Relaxed point defects in Na2BeSiO4 (Pca21)

Each is one defect in a periodic cell, named by the atoms that it adds and removes. Nearby atoms may have rearranged, and its site needn't be the most stable one. Unless it was free, the lattice is the bulk crystal's, which may come from another functional.

Be in place of one Si atom (Be17Na32O64Si15, charge -1, atomic moments summing to 0.8 μB), loosely relaxed in r2SCAN:
128
Lattice="0 -9.7956 0 -9.8379 0 0 0 0 -13.8164" pbc="T T T"
Be -7.195 -2.414 -13.763
Be -2.266 -7.393 -13.724
Be -7.202 -7.288 -13.729
Be -2.253 -2.491 -13.726
O -5.751 -7.987 -13.195
O -0.819 -6.749 -13.224
O -5.724 -3.02 -13.213
O -0.821 -1.842 -13.231
O -3.188 -7.781 -12.432
O -8.116 -7.002 -12.369
O -3.164 -2.83 -12.415
O -8.106 -1.992 -12.438
Na -7.209 -4.78 -12.297
Na -2.255 -5.047 -12.182
Na -7.205 -9.588 -12.134
Na -2.298 -0.196 -12.106
Si -4.746 -7.474 -12.018
Si -9.682 -7.237 -11.997
Si -4.728 -2.558 -12.011
Si -9.655 -2.325 -12.03
O -0.088 -3.918 -11.767
O -0.181 -8.814 -11.709
O -5.031 -5.884 -11.749
O -5.018 -0.971 -11.725
O -0.143 -1.484 -10.658
O -5.03 -8.308 -10.633
O -0.158 -6.364 -10.647
O -5.016 -3.416 -10.648
Be -9.714 -9.677 -10.352
Be -4.774 -5.025 -10.373
Be -9.697 -4.764 -10.375
Be -4.778 -0.117 -10.353
Na -2.241 -7.521 -10.283
Na -7.129 -7.176 -10.262
Na -2.24 -2.609 -10.256
Na -7.129 -2.303 -10.318
O -8.171 -9.306 -9.88
O -3.237 -5.406 -9.893
O -8.16 -4.4 -9.884
O -3.237 -0.485 -9.875
O -5.817 -5.474 -9.173
O -0.914 -4.294 -9.189
O -5.829 -0.595 -9.178
O -0.903 -9.213 -9.147
Si -7.218 -9.732 -8.628
Si -2.299 -4.962 -8.638
Si -7.214 -4.828 -8.629
Si -2.302 -0.061 -8.613
Na -4.786 -7.368 -8.537
Na -9.71 -7.311 -8.541
Na -4.821 -2.493 -8.538
Na -9.71 -2.41 -8.542
O -3.054 -8.725 -7.709
O -6.801 -8.42 -7.745
O -1.883 -6.261 -7.736
O -7.961 -5.968 -7.728
O -3.063 -3.829 -7.741
O -6.816 -3.529 -7.719
O -1.903 -1.368 -7.719
O -7.958 -1.064 -7.709
Na -0.048 -4.998 -6.958
Na -0.035 -0.085 -6.951
Na -4.991 -9.69 -6.931
Na -4.98 -4.784 -6.915
Be -2.639 -7.396 -6.814
Be -7.555 -7.29 -6.814
Be -2.677 -2.508 -6.824
Be -7.578 -2.395 -6.796
O -8.989 -7.928 -6.31
O -4.073 -6.748 -6.309
O -9.03 -3.029 -6.318
O -4.123 -1.866 -6.316
O -1.714 -7.787 -5.528
O -6.629 -6.902 -5.522
O -1.761 -2.878 -5.538
O -6.675 -2.04 -5.48
Na -2.638 -5.082 -5.154
Na -2.631 -0.188 -5.207
Na -7.615 -9.617 -5.055
Si -0.161 -7.459 -5.108
Si -5.08 -7.227 -5.107
Na -7.615 -4.725 -5.121
Si -0.209 -2.55 -5.124
Si -5.112 -2.326 -5.087
O -9.775 -5.86 -4.854
O -9.793 -0.957 -4.862
O -4.799 -8.814 -4.829
O -4.804 -3.908 -4.801
O -9.766 -3.39 -3.758
O -9.687 -8.31 -3.748
O -4.752 -6.39 -3.741
O -4.785 -1.462 -3.735
Be -0.144 -0.119 -3.462
Be -5.056 -9.652 -3.434
Be -0.136 -5.008 -3.439
Be -5.085 -4.801 -3.427
Na -2.667 -7.513 -3.343
Na -2.68 -2.609 -3.346
Na -7.468 -7.019 -3.174
Na -7.657 -2.487 -3.161
O -6.605 -4.512 -2.951
O -1.682 -0.47 -2.978
O -6.575 -9.237 -2.94
O -1.682 -5.397 -2.936
O -8.904 -5.437 -2.356
O -4.007 -9.186 -2.256
O -4.012 -4.298 -2.256
O -8.909 -0.609 -2.319
Si -7.54 -9.735 -1.724
Si -2.631 -4.958 -1.687
Si -2.618 -0.051 -1.716
Na -0.051 -7.359 -1.643
Na -5.074 -7.305 -1.594
Be -7.528 -4.864 -1.647
Na -0.071 -2.525 -1.607
Na -5.06 -2.429 -1.624
O -7.904 -3.493 -0.856
O -1.864 -8.706 -0.824
O -7.987 -8.489 -0.773
O -3.052 -6.253 -0.787
O -6.87 -6.02 -0.755
O -1.864 -3.835 -0.783
O -3.021 -1.359 -0.824
O -6.77 -1.074 -0.844
Na -4.994 -5.013 -0.12
Na -9.651 -4.839 -0.129
Na -9.803 -9.674 -0.025
Na -4.882 -0.128 -0.039

Si in place of one O atom (Be16Na32O63Si17, charge +2), loosely relaxed in r2SCAN:
128
Lattice="0 -9.7956 0 -9.8379 0 0 0 0 -13.8164" pbc="T T T"
Be -7.199 -7.312 -13.755
Be -7.258 -2.474 -13.767
Na -9.735 -9.698 -13.732
Be -2.214 -7.413 -13.747
Na -9.663 -4.815 -13.624
Be -2.441 -2.242 -13.487
O -5.684 -7.815 -13.319
O -0.778 -6.774 -13.261
O -5.893 -3.192 -13.199
O -1.015 -1.796 -13.06
O -8.251 -2.041 -12.554
O -3.322 -3.047 -12.525
O -3.149 -7.607 -12.428
O -8.085 -6.856 -12.449
Na -7.188 -9.623 -12.081
Na -2.191 -9.711 -12.01
Si -4.731 -7.416 -12.047
Si -9.633 -7.205 -12.014
Na -2.32 -5.187 -11.962
Si -4.857 -2.661 -12.037
Na -7.125 -4.756 -11.905
Si -9.74 -2.309 -11.948
O -5.067 -1.06 -11.798
O -0.038 -8.786 -11.709
O -5.03 -5.847 -11.713
O -0.226 -3.876 -11.666
O -5.076 -8.358 -10.762
O -0.154 -6.343 -10.671
O -5.097 -3.442 -10.625
O -0.067 -1.445 -10.592
Be -4.782 -0.159 -10.418
Be -9.65 -9.636 -10.317
Na -7.141 -7.214 -10.255
Be -4.802 -5.032 -10.314
Be -9.747 -4.754 -10.318
Na -2.292 -2.622 -10.263
Na -2.219 -7.472 -10.166
Na -7.23 -2.249 -10.235
O -3.219 -0.473 -9.984
O -8.129 -9.271 -9.846
O -3.283 -5.424 -9.783
O -8.213 -4.375 -9.834
O -0.897 -9.189 -9.185
O -5.877 -5.508 -9.177
O -5.802 -0.59 -9.205
O -0.948 -4.293 -9.141
Si -2.307 -0.056 -8.695
Si -7.173 -9.73 -8.61
Na -4.802 -7.411 -8.608
Si -2.308 -4.973 -8.558
Si -7.255 -4.851 -8.605
Na -9.704 -7.324 -8.503
Na -4.854 -2.494 -8.507
Na -9.742 -2.382 -8.522
O -3.068 -8.692 -7.84
O -1.931 -1.368 -7.801
O -6.75 -8.443 -7.697
O -1.835 -6.256 -7.651
O -7.986 -6.012 -7.719
O -6.848 -3.579 -7.658
O -7.938 -1.08 -7.729
O -3.058 -3.849 -7.644
Na -9.812 -4.864 -7.079
Na -4.992 -4.883 -7.03
Na -0.065 -0.129 -6.983
Na -4.909 -9.638 -6.93
Be -2.612 -7.473 -6.843
Be -7.535 -7.311 -6.804
Be -2.671 -2.459 -6.844
Be -7.584 -2.364 -6.789
O -4.019 -6.786 -6.289
O -4.106 -1.829 -6.349
O -8.922 -8.014 -6.238
O -9.004 -2.971 -6.195
O -1.674 -8.081 -5.609
O -6.603 -6.856 -5.536
Na -2.8 -4.887 -5.479
O -1.768 -2.741 -5.498
O -6.639 -2.014 -5.503
Na -7.246 -4.538 -5.359
Na -7.532 -9.677 -5.225
Na -2.593 -0.356 -5.167
Si -0.172 -7.749 -5.052
Si -5.065 -7.215 -5.111
Si -5.078 -2.314 -5.132
Si -0.221 -2.489 -5.04
O -4.827 -3.92 -4.895
O -4.809 -8.796 -4.783
O -9.724 -0.904 -4.83
Si -0.134 -5.572 -4.401
O -4.73 -1.487 -3.764
O -4.765 -6.355 -3.746
O -9.639 -8.456 -3.637
Na -2.754 -7.707 -3.562
Be -5.011 -4.765 -3.518
O -0.094 -3.038 -3.468
Be -5.035 -9.699 -3.429
Na -7.486 -7.322 -3.385
O -1.622 -5.491 -3.382
Na -7.637 -2.229 -3.362
Be -0.105 -0.213 -3.375
Na -2.652 -2.533 -3.306
O -6.539 -4.335 -3.01
O -6.562 -9.351 -2.909
O -1.651 -0.491 -2.89
O -9.018 -5.413 -2.688
Be -0.369 -4.252 -2.586
O -3.863 -4.319 -2.362
O -3.99 -9.228 -2.234
O -8.898 -0.629 -2.198
Si -2.517 -5.114 -1.968
Si -7.577 -4.833 -1.886
Na -5.044 -7.368 -1.702
Na -5.046 -2.483 -1.682
Si -2.62 -0.084 -1.663
Si -7.503 -0.009 -1.661
Na -0.04 -7.499 -1.583
O -1.362 -4.119 -1.345
Na -0.223 -2.171 -1.328
O -2.892 -6.377 -1.055
O -6.982 -6.088 -1.068
O -8.098 -3.613 -0.952
O -3.066 -1.443 -0.835
O -6.752 -1.191 -0.823
O -1.876 -8.838 -0.659
O -7.913 -8.55 -0.699
Na -4.893 -5.103 -0.107
Na -4.902 -0.094 -0.043

Si in place of one O atom (Be16Na32O63Si17, charge +4), loosely relaxed in r2SCAN:
128
Lattice="0 -9.7956 0 -9.8379 0 0 0 0 -13.8164" pbc="T T T"
Be -7.255 -2.45 -13.778
Be -2.226 -7.41 -13.657
Be -7.141 -7.307 -13.723
O -5.65 -7.896 -13.302
O -5.882 -3.088 -13.172
O -0.696 -7.003 -13.104
Na -7.124 -9.659 -12.559
Na -3.027 -0.15 -12.569
O -3.327 -2.961 -12.537
O -8.151 -1.971 -12.469
O -0.981 -1.433 -12.522
O -3.161 -7.67 -12.341
O -7.99 -7.083 -12.282
Na -7.189 -4.81 -12.186
Na -2.418 -5.159 -12.13
Si -4.743 -7.401 -12.043
Si -4.837 -2.597 -12.039
Si -9.537 -7.263 -11.877
Si -9.585 -2.335 -11.892
O -5.03 -0.964 -11.808
O -5.059 -5.841 -11.694
O -0.137 -3.87 -11.693
O -9.704 -8.95 -11.367
Be -1.04 -0.51 -11.254
O -5.138 -8.309 -10.717
O -0.084 -6.424 -10.554
O -5.008 -3.346 -10.604
Be -5.178 -0.035 -10.573
O -9.596 -1.409 -10.384
O -2.282 -0.312 -10.351
Be -4.781 -4.972 -10.306
Be -9.691 -4.782 -10.281
Na -2.479 -2.801 -10.324
Na -2.305 -7.428 -10.213
Na -7.02 -7.02 -10.205
Na -7.088 -2.431 -10.152
Si -9.098 -9.64 -9.921
O -3.238 -5.335 -9.854
O -8.15 -4.446 -9.893
O -5.855 -0.591 -9.282
O -0.909 -4.277 -9.169
O -5.804 -5.416 -9.119
O -0.412 -9.239 -8.823
Si -2.016 -0.033 -8.741
Na -4.727 -7.27 -8.588
Si -2.296 -4.917 -8.585
Si -7.218 -4.799 -8.592
Si -7.138 -9.711 -8.542
Na -4.85 -2.514 -8.411
Na -9.746 -7.104 -8.32
Na -9.755 -2.506 -8.34
O -2.903 -8.635 -8.141
O -6.746 -8.327 -7.85
O -1.93 -1.364 -7.869
O -6.84 -3.444 -7.779
O -1.856 -6.206 -7.699
O -7.961 -5.909 -7.668
O -3.052 -3.801 -7.677
O -7.92 -0.993 -7.646
Na -4.698 -9.517 -6.973
Be -2.563 -7.409 -6.896
Na -0.058 -4.951 -6.85
Be -7.508 -7.214 -6.78
Na -4.992 -4.836 -6.849
Be -2.66 -2.462 -6.813
Be -7.541 -2.414 -6.754
Na -0.041 -0.119 -6.68
O -4.009 -6.876 -6.378
O -8.979 -3.014 -6.3
O -4.073 -1.783 -6.312
O -8.849 -7.965 -6.226
O -1.624 -7.996 -5.721
O -6.544 -6.79 -5.569
O -1.69 -2.771 -5.542
O -6.621 -2.077 -5.489
Na -7.447 -9.665 -5.155
Na -2.608 -5.031 -5.207
Si -0.154 -7.541 -5.126
Si -5.028 -7.209 -5.132
Na -7.582 -4.694 -5.092
Si -0.134 -2.572 -5.075
Si -5.052 -2.296 -5.09
Na -2.69 -0.245 -4.993
O -0.015 -5.943 -4.851
O -4.875 -8.807 -4.839
O -4.696 -3.861 -4.77
O -9.618 -1.027 -4.705
O -4.651 -6.339 -3.801
O -9.664 -3.51 -3.782
O -9.792 -8.343 -3.718
O -4.759 -1.424 -3.737
Be -5.069 -9.636 -3.458
Na -7.612 -7.216 -3.459
Be -0.136 -5.085 -3.46
Na -2.578 -7.472 -3.439
Be -4.992 -4.763 -3.432
Na -2.72 -2.669 -3.4
Na -7.616 -2.279 -3.363
Be -0.143 -0.144 -3.399
O -6.611 -9.301 -2.922
O -1.652 -5.364 -2.908
O -6.537 -4.411 -2.903
O -1.668 -0.572 -2.91
O -3.975 -9.133 -2.329
O -8.892 -5.564 -2.317
O -3.987 -4.328 -2.168
O -8.989 -0.567 -2.176
Na -0.124 -2.532 -1.789
Si -7.573 -9.748 -1.696
Na -4.96 -7.182 -1.688
Si -7.556 -4.858 -1.709
Si -2.563 -4.916 -1.653
Na -5.167 -2.494 -1.73
Si -2.643 -0.052 -1.732
Na -0.089 -7.428 -1.63
O -1.812 -3.699 -0.803
O -8.05 -3.562 -0.823
O -3.128 -1.32 -0.789
O -6.836 -1.13 -0.824
O -1.94 -8.746 -0.749
O -7.928 -8.489 -0.708
O -6.845 -5.948 -0.719
O -2.87 -6.153 -0.636
Na -5.012 -0.023 -0.388
Na -0.02 -9.686 -0.085
Na -4.889 -4.985 -0.04
Na -9.835 -4.896 -0.042
Be -2.585 -2.578 -0.029

Si in place of one O atom (Be16Na32O63Si17, charge -2), loosely relaxed in r2SCAN:
128
Lattice="0 -9.7956 0 -9.8379 0 0 0 0 -13.8164" pbc="T T T"
Na -0.03 -9.655 -13.81
Na -4.891 -5.045 -13.798
Be -7.202 -2.416 -13.756
Be -7.299 -7.265 -13.705
Be -2.261 -2.516 -13.747
O -1.024 -6.683 -13.303
O -0.804 -1.904 -13.335
O -5.752 -3.023 -13.236
O -5.909 -7.937 -13.082
O -3.342 -7.964 -12.758
O -8.394 -6.688 -12.659
Na -7.023 -0.07 -12.48
O -3.195 -2.881 -12.448
O -8.147 -2.126 -12.447
Na -7.457 -4.409 -12.16
Si -0.033 -7.179 -12.055
Na -2.227 -5.067 -12.109
Si -4.721 -7.557 -12.007
Si -4.746 -2.577 -12.013
Si -9.728 -2.315 -12.047
Na -2.457 -0.258 -11.953
O -0.584 -8.714 -11.846
O -4.922 -5.952 -11.698
O -0.124 -3.895 -11.705
O -4.982 -0.997 -11.687
Na -7.045 -6.594 -10.777
O -0.412 -1.439 -10.784
O -0.395 -6.269 -10.742
O -5.085 -3.451 -10.683
O -4.598 -8.364 -10.597
Be -0.155 -9.606 -10.488
Be -4.719 -5.021 -10.338
Be -9.732 -4.784 -10.338
Na -2.255 -2.738 -10.277
Si -7.989 -8.93 -10.228
Na -2.359 -7.493 -10.242
Na -7.074 -2.053 -10.202
Be -4.738 -0.163 -10.199
O -3.153 -5.215 -9.914
O -8.128 -4.584 -9.885
O -3.274 -0.779 -9.721
O -1.118 -9.163 -9.234
O -5.731 -5.488 -9.139
O -0.824 -4.279 -9.075
O -5.598 -0.529 -8.855
Na -9.64 -7.295 -8.675
Si -7.152 -4.879 -8.599
Si -2.248 -4.931 -8.596
Na -9.654 -2.274 -8.596
Na -5.049 -7.563 -8.517
Na -4.724 -2.508 -8.532
Si -2.364 -0.122 -8.548
Si -7.083 -9.66 -8.426
O -6.77 -3.513 -7.793
O -1.922 -6.276 -7.739
O -3 -3.816 -7.672
O -3.101 -8.775 -7.636
O -7.816 -5.944 -7.562
O -1.806 -1.327 -7.576
O -7.855 -1.075 -7.548
O -6.669 -8.556 -7.223
Na -9.789 -9.791 -7.11
Na -9.821 -5.049 -6.952
Na -4.943 -4.805 -6.933
Na -4.891 -9.763 -6.766
Be -2.702 -7.41 -6.822
Be -2.58 -2.518 -6.758
Be -7.512 -2.433 -6.809
Be -7.504 -7.311 -6.665
O -9.011 -7.895 -6.251
O -4.117 -6.754 -6.28
O -8.956 -3.089 -6.309
O -4.007 -1.892 -6.21
O -1.757 -7.725 -5.503
O -1.663 -2.951 -5.494
O -6.601 -2.164 -5.468
Na -7.551 -9.711 -5.322
O -6.639 -6.858 -5.327
Na -2.522 -0.164 -5.28
Na -2.599 -5.144 -5.215
Na -7.565 -4.724 -5.191
Si -0.204 -7.451 -5.079
Si -0.117 -2.586 -5.123
Si -5.045 -2.385 -5.053
Si -5.072 -7.217 -5.032
O -9.714 -0.985 -4.865
O -9.754 -5.865 -4.8
O -4.708 -3.957 -4.786
O -4.757 -8.796 -4.738
O -9.773 -8.324 -3.715
O -4.69 -6.369 -3.678
O -9.63 -3.406 -3.738
O -4.813 -1.508 -3.691
Be -0.152 -0.151 -3.476
Be -5.06 -9.691 -3.425
Be -0.133 -4.996 -3.449
Be -5.02 -4.786 -3.42
Na -2.686 -2.672 -3.427
Na -2.663 -7.507 -3.279
Na -7.665 -7.241 -3.338
Na -7.558 -2.299 -3.349
O -6.615 -9.325 -2.966
O -1.684 -5.31 -2.989
O -6.58 -4.424 -2.993
O -1.705 -0.577 -3.041
O -8.926 -5.493 -2.276
O -8.945 -0.626 -2.283
O -4.039 -9.254 -2.229
O -4.028 -4.242 -2.235
Si -2.607 -0.094 -1.772
Si -7.573 -9.746 -1.724
Si -7.52 -4.862 -1.743
Si -2.651 -4.948 -1.731
Na -0.13 -2.521 -1.652
Na -5.075 -7.356 -1.621
Na -0.107 -7.35 -1.599
Na -5 -2.367 -1.577
O -1.819 -8.693 -1.01
O -3.113 -6.293 -0.952
O -6.77 -6.008 -0.861
O -7.99 -8.449 -0.828
O -1.886 -3.871 -0.78
O -7.923 -3.556 -0.845
O -3.001 -1.36 -0.818
O -6.804 -1.063 -0.795
Be -2.336 -7.43 -0.047
Na -9.771 -4.838 -0.019
Na -4.748 -0.002 0

Si in place of one O atom (Be16Na32O63Si17, charge +3, atomic moments summing to 0.5 μB), loosely relaxed in r2SCAN:
128
Lattice="0 -9.7956 0 -9.8379 0 0 0 0 -13.8164" pbc="T T T"
Be -7.3 -2.361 -13.76
Na -9.754 -9.671 -13.722
Be -2.189 -7.399 -13.744
Be -7.164 -7.339 -13.726
Na -9.588 -4.859 -13.521
Be -2.551 -2.16 -13.425
O -5.677 -7.866 -13.289
O -0.729 -6.824 -13.272
O -6.02 -3.18 -13.222
O -1.152 -1.722 -12.944
O -8.376 -1.998 -12.681
O -3.448 -3.066 -12.592
O -3.125 -7.625 -12.429
O -8.062 -6.9 -12.424
Si -4.961 -2.664 -12.052
Na -7.241 -9.573 -12.007
Si -4.706 -7.442 -12.037
Si -9.618 -7.236 -11.999
Na -2.313 -5.215 -12.01
Na -2.191 -9.655 -11.881
Na -7.068 -4.828 -11.891
Si -9.798 -2.277 -11.938
O -5.149 -1.064 -11.804
O -0.005 -8.816 -11.692
O -5.002 -5.869 -11.726
O -0.281 -3.844 -11.657
O -5.031 -8.372 -10.733
O -0.165 -6.34 -10.691
O -5.191 -3.457 -10.656
O -9.822 -1.456 -10.548
Be -4.818 -0.186 -10.398
Be -9.656 -9.642 -10.287
Be -4.8 -5.032 -10.335
Be -9.748 -4.749 -10.321
Na -2.321 -2.695 -10.321
Na -7.112 -7.221 -10.245
Na -7.289 -2.271 -10.186
Na -2.244 -7.415 -10.108
O -8.198 -4.412 -9.881
O -3.277 -0.587 -9.923
O -8.174 -9.209 -9.761
O -3.259 -5.323 -9.833
O -0.964 -9.196 -9.222
O -5.856 -5.528 -9.192
O -5.858 -0.598 -9.198
O -0.91 -4.299 -9.115
Si -2.336 -0.096 -8.675
Si -7.204 -9.728 -8.564
Na -4.838 -7.44 -8.577
Na -9.68 -7.343 -8.572
Si -2.296 -4.951 -8.574
Si -7.241 -4.861 -8.641
Na -4.825 -2.483 -8.54
Na -9.76 -2.406 -8.475
O -3.091 -8.724 -7.818
O -1.869 -6.278 -7.714
O -7.965 -6.015 -7.742
O -6.833 -3.575 -7.714
O -1.893 -1.357 -7.734
O -7.967 -1.082 -7.681
O -6.747 -8.468 -7.629
O -3.04 -3.847 -7.635
Na -4.979 -4.873 -7.055
Na -9.818 -4.986 -7.034
Na -0.08 -0.083 -6.981
Na -4.927 -9.669 -6.927
Be -2.639 -7.462 -6.876
Be -7.513 -7.283 -6.806
Be -2.643 -2.48 -6.83
Be -7.562 -2.405 -6.815
O -8.932 -7.946 -6.251
O -4.038 -6.785 -6.307
O -4.068 -1.832 -6.33
O -8.969 -3.072 -6.205
O -1.68 -7.978 -5.617
O -6.605 -6.82 -5.527
Na -2.788 -4.962 -5.477
O -1.712 -2.826 -5.491
O -6.622 -2.068 -5.53
Na -7.524 -9.709 -5.323
Na -7.174 -4.546 -5.341
Na -2.62 -0.285 -5.255
Si -0.178 -7.66 -5.094
Si -5.069 -7.203 -5.114
Si -0.168 -2.539 -5.071
Si -5.062 -2.328 -5.14
O -4.774 -3.925 -4.892
O -4.833 -8.788 -4.793
O -9.702 -0.97 -4.791
Si -0.15 -5.488 -4.118
O -4.761 -1.492 -3.767
O -9.689 -8.4 -3.685
O -4.737 -6.357 -3.744
Na -2.777 -7.717 -3.57
O -9.782 -3.31 -3.591
Be -5.096 -9.705 -3.457
Na -7.484 -7.402 -3.453
Be -4.9 -4.764 -3.509
Na -2.704 -2.524 -3.44
Na -7.543 -2.168 -3.37
Be -0.152 -0.172 -3.4
O -1.639 -5.684 -3.349
O -6.67 -9.45 -3.02
O -1.73 -0.473 -2.954
O -6.409 -4.309 -2.94
O -8.883 -5.519 -2.742
O -3.719 -4.276 -2.387
O -4.083 -9.215 -2.235
Be -9.636 -3.987 -2.18
O -9.013 -0.609 -2.171
Si -2.381 -5.077 -1.951
Si -7.468 -4.894 -1.904
Na -5.014 -2.499 -1.692
Si -7.569 -0.013 -1.714
Si -2.687 -0.04 -1.705
Na -0.049 -7.512 -1.594
Na -4.945 -7.267 -1.63
O -1.162 -4.126 -1.385
Na -0.658 -1.941 -1.365
O -8.33 -3.672 -1.214
O -2.832 -6.258 -0.951
O -6.908 -6.033 -0.952
O -3.067 -1.411 -0.856
O -6.805 -1.215 -0.911
O -7.89 -8.524 -0.764
O -1.898 -8.792 -0.747
Na -4.757 -5.002 -0.065
Na -4.975 -0.114 -0.063

Si in place of one O atom (Be16Na32O63Si17, charge +1, atomic moments summing to 0.4 μB), loosely relaxed in r2SCAN:
128
Lattice="0 -9.7956 0 -9.8379 0 0 0 0 -13.8164" pbc="T T T"
Na -9.714 -9.643 -13.783
Be -2.224 -7.397 -13.72
Be -7.154 -7.256 -13.691
Na -9.684 -4.824 -13.727
Be -7.191 -2.352 -13.726
Be -2.358 -2.243 -13.527
O -5.705 -7.908 -13.236
O -0.791 -6.767 -13.231
O -5.785 -3.075 -13.236
O -0.91 -1.811 -13.145
O -3.233 -2.992 -12.495
O -8.156 -1.961 -12.459
O -3.158 -7.628 -12.402
O -8.09 -6.9 -12.386
Na -7.14 -9.584 -12.065
Na -7.127 -4.744 -12.081
Na -2.194 -9.738 -12.017
Si -4.735 -7.432 -12.008
Si -9.649 -7.212 -11.992
Na -2.235 -5.189 -11.957
Si -4.783 -2.6 -12.039
Si -9.678 -2.299 -11.978
O -5.019 -1.009 -11.791
O -0.074 -8.796 -11.703
O -5.056 -5.858 -11.716
O -0.134 -3.882 -11.72
O -5.052 -8.341 -10.688
O -0.17 -6.344 -10.651
O -5.079 -3.413 -10.657
O -0.12 -1.463 -10.618
Be -4.771 -0.155 -10.397
Be -9.676 -9.661 -10.327
Be -4.808 -5.008 -10.347
Be -9.729 -4.751 -10.345
Na -2.259 -2.63 -10.296
Na -7.186 -2.274 -10.264
Na -7.151 -7.203 -10.232
Na -2.258 -7.471 -10.108
O -3.222 -0.536 -10.004
O -8.151 -9.293 -9.851
O -3.293 -5.363 -9.845
O -8.209 -4.37 -9.837
O -0.915 -9.239 -9.178
O -5.858 -5.469 -9.176
O -0.97 -4.272 -9.19
O -5.82 -0.625 -9.214
Si -2.338 -0.092 -8.711
Si -7.19 -9.756 -8.618
Na -4.841 -7.384 -8.587
Si -2.319 -4.986 -8.599
Si -7.252 -4.848 -8.611
Na -9.7 -7.393 -8.521
Na -4.843 -2.526 -8.514
Na -9.759 -2.368 -8.54
O -3.156 -8.714 -7.941
O -1.867 -6.346 -7.812
O -7.978 -6.043 -7.765
O -1.982 -1.398 -7.8
O -6.745 -8.463 -7.725
O -7.959 -1.094 -7.727
O -3.045 -3.898 -7.615
O -6.869 -3.588 -7.643
Na -9.804 -4.869 -7.232
Na -5.052 -4.906 -6.993
Na -4.921 -9.671 -6.94
Be -2.626 -7.545 -6.924
Na -0.124 -0.198 -6.927
Be -7.531 -7.337 -6.828
Be -2.69 -2.471 -6.818
Be -7.623 -2.385 -6.779
O -8.913 -8.053 -6.295
O -3.992 -6.806 -6.296
O -4.163 -1.885 -6.346
O -9.062 -3.007 -6.24
O -1.682 -8.337 -5.815
O -6.582 -6.867 -5.58
Na -2.963 -4.809 -5.487
O -6.701 -2.017 -5.48
O -1.806 -2.652 -5.437
Na -7.563 -9.668 -5.197
Si -0.263 -7.777 -5.201
Na -7.367 -4.571 -5.222
Si -5.055 -7.232 -5.121
Si -5.142 -2.329 -5.114
Na -2.669 -0.44 -5.101
Si -0.22 -2.546 -5.016
O -4.934 -3.934 -4.866
O -4.788 -8.814 -4.808
Si -0.524 -5.612 -4.791
O -9.655 -0.978 -4.768
O -4.763 -6.37 -3.759
O -4.767 -1.486 -3.758
O -9.748 -8.412 -3.736
Na -2.716 -7.736 -3.643
Na -7.68 -7.159 -3.461
Be -5.042 -4.785 -3.476
O -9.831 -3.216 -3.506
Be -5.048 -9.674 -3.439
Be -0.108 -0.175 -3.396
O -1.544 -5.665 -3.254
Na -7.656 -2.237 -3.3
Na -2.612 -2.555 -3.22
O -6.567 -9.265 -2.955
O -6.532 -4.378 -2.889
O -1.643 -0.503 -2.886
Be -0.257 -4.491 -2.62
O -3.837 -4.332 -2.4
O -3.985 -9.216 -2.247
O -8.896 -0.533 -2.193
O -8.915 -5.425 -2.148
Si -2.497 -5.12 -1.954
Si -7.497 -9.681 -1.685
Na -0.102 -7.427 -1.653
Na -5.062 -7.325 -1.673
Na -5.061 -2.477 -1.669
Si -2.613 -0.07 -1.668
Si -7.488 -4.783 -1.639
O -1.378 -4.073 -1.388
Na -0.117 -2.234 -1.425
O -2.916 -6.319 -0.965
O -7.904 -8.368 -0.801
O -7.964 -3.456 -0.821
O -3.054 -1.422 -0.824
O -6.749 -1.029 -0.788
O -1.885 -8.806 -0.674
O -6.75 -5.895 -0.718
Na -4.736 -5.01 -0.032
Na -4.857 -0.082 -0.035
